Relaxed structures from a DFT study of interstitial O in amorphous In-Ga oxide (In:Ga = 2:1)

They can include metastable forms and reference structures, such as a clean host or a free molecule. Learned potentials proposed many of the starting structures, and made any amorphous part.

A periodic cell (Ga24In48O109, charge -2), relaxed in HSE06:
181
Lattice="13.1928 0 0 0 13.1928 0 0 0 13.1928" pbc="T T T"
O 12.074 3.042 0.115
In 1.269 6.997 0.132
O 12.443 8.152 0.146
O 4.545 10.497 0.111
O 4.032 2.841 0.173
O 9.376 3.209 0.172
In 8.361 9.223 0.341
In 11.238 12.378 0.332
In 4.828 7.076 0.376
Ga 0.391 1.772 0.499
O 6.686 2.536 0.625
In 0.458 9.835 0.704
In 3.209 11.982 0.692
In 8.024 12.293 0.77
Ga 10.956 7.097 0.906
O 6.724 7.97 0.856
O 9.61 0.309 1.13
O 1.76 0.365 1.12
O 5.645 5.356 1.236
Ga 5.312 3.619 1.285
Ga 10.863 4.194 1.266
In 7.635 6.074 1.262
O 4.583 0.308 1.44
O 12.385 0.722 1.55
O 1.522 2.996 1.529
O 7.181 10.633 1.63
O 9.732 5.769 1.712
In 8.494 2.041 1.781
O 3.918 8.173 1.814
O 1.835 10.898 1.843
O 12.121 11.009 1.831
In 5.327 9.668 1.869
O 1.127 7.724 2.129
O 12.307 5.127 2.23
O 9.201 8.962 2.217
In 3.077 1.621 2.299
O 7.296 0.244 2.525
O 10.375 2.829 2.457
Ga 0.506 4.032 2.663
O 11.36 7.696 2.676
In 0.53 12.585 2.669
O 4.281 11.345 2.82
O 4.426 3.179 2.863
In 10.907 9.836 3.024
Ga 5.575 12.75 3.036
Ga 11.478 1.544 3.197
O 7.447 3.07 3.328
O 7.524 6.352 3.291
O 1.618 5.217 3.527
In 2.751 7.692 3.524
In 13.005 6.765 3.609
O 12.866 2.767 3.709
In 9.667 6.448 3.728
In 7.975 9.808 3.734
O 6.081 8.888 3.802
Ga 2.744 10.868 3.85
O 9.439 11.259 3.837
O 2.078 0.752 3.936
O 4.296 6.359 3.995
O 4.769 0.88 4.077
Ga 6.02 6.992 4.077
O 12.376 0.168 4.178
Ga 5.856 2.458 4.233
O 1.031 11.319 4.294
O 9.822 1.343 4.423
In 3.424 4.497 4.376
O 6.529 11.68 4.353
In 8.344 12.931 4.447
O 9.616 4.572 4.599
O 3.406 9.342 4.608
Ga 8.703 2.95 4.726
O 9.13 8.11 4.889
O 11.814 9.739 4.869
O 1.121 7.616 5.038
O 5.285 3.905 5.219
O 11.509 6.435 5.187
Ga 3.309 0.383 5.343
O 7.143 1.531 5.304
In 0.585 1.919 5.352
In 5.377 10.285 5.431
O 2.449 3.059 5.514
In 12.506 11.59 5.478
O 3.504 11.73 5.513
O 6.45 6.876 5.886
In 11.072 4.48 6.037
O 7.418 9.681 6.116
In 10.855 8.371 6.171
Ga 7.881 7.904 6.34
O 12.069 2.668 6.443
O 9.241 2.97 6.538
In 10.395 1.14 6.573
O 8.741 12.871 6.57
O 1.695 0.752 6.72
O 4.329 1.118 6.735
In 5.533 5.138 6.828
Ga 0.896 7.677 6.842
O 11.867 12.958 6.895
In 6.388 0.63 6.991
O 3.691 6.138 6.988
In 2.519 10.681 7.114
Ga 3.053 2.407 7.206
O 4.549 9.765 7.271
O 10.378 10.175 7.319
O 0.485 11.115 7.309
O 6.353 11.8 7.407
O 9.258 7.54 7.499
In 8.427 11.001 7.509
O 12.416 8.202 7.627
O 0.827 6.067 7.715
O 7.208 4.785 7.901
O 2.087 8.723 7.895
O 4.286 3.705 7.967
In 4.125 7.873 8.023
O 11.12 4.871 8.057
O 1.665 3.22 8.152
In 0.334 13.137 8.188
In 8.444 3.157 8.443
In 2.502 5.096 8.436
In 12.033 10.18 8.532
Ga 5.144 11.155 8.643
O 3.405 11.813 8.636
O 6.975 1.684 8.653
O 10.142 1.753 8.671
O 5.953 7.195 8.723
In 11.757 3.162 8.996
In 12.418 6.198 9.033
Ga 9.308 8.117 9.249
O 8.078 9.634 9.187
O 12.876 1.51 9.387
Ga 6.995 5.684 9.508
O 11.969 12.034 9.612
O 3.297 1.532 9.713
O 3.038 6.923 9.717
In 4.755 3.055 9.861
O 8.834 12.208 9.872
O 10.652 6.914 10.042
O 4.992 9.896 10.015
O 5.587 12.5 9.973
In 10.522 0.277 10.065
In 1.403 2.497 10.086
O 1.392 12.695 10.102
Ga 3.264 12.941 10.121
O 8.32 4.338 10.181
O 0.013 4.362 10.162
O 0.191 9.88 10.155
O 8.076 7.066 10.274
In 1.662 8.42 10.342
O 10.405 9.524 10.25
In 7.279 0.472 10.395
O 5.558 4.933 10.442
In 6.458 8.469 10.365
O 3.02 4.245 10.589
O 0.053 7.188 10.675
Ga 8.923 10.606 10.83
Ga 0.134 11.622 10.851
O 10.907 3.596 10.989
Ga 4.083 5.976 10.985
O 8.84 1.607 11.249
O 6.03 2.132 11.187
In 9.519 5.739 11.421
In 11.614 8.294 11.427
O 5.125 7.413 11.582
O 7.369 9.915 11.726
In 5.504 11.19 11.668
O 11.322 0.611 11.94
Ga 12.452 4.406 11.932
O 3.787 12.78 11.934
In 7.652 3.329 11.986
O 1.246 2.278 12.117
Ga 10.488 2.244 12.234
O 1.775 8.805 12.428
O 6.727 12.829 12.437
O 7.853 5.329 12.578
O 12.954 11.408 12.591
In 2.403 3.946 12.724
O 3.215 5.956 12.743
O 9.506 11.097 12.714
In 5.183 1.107 12.801
O 11.187 5.582 12.801
O 9.823 7.858 12.763
O 0.702 5.106 12.904
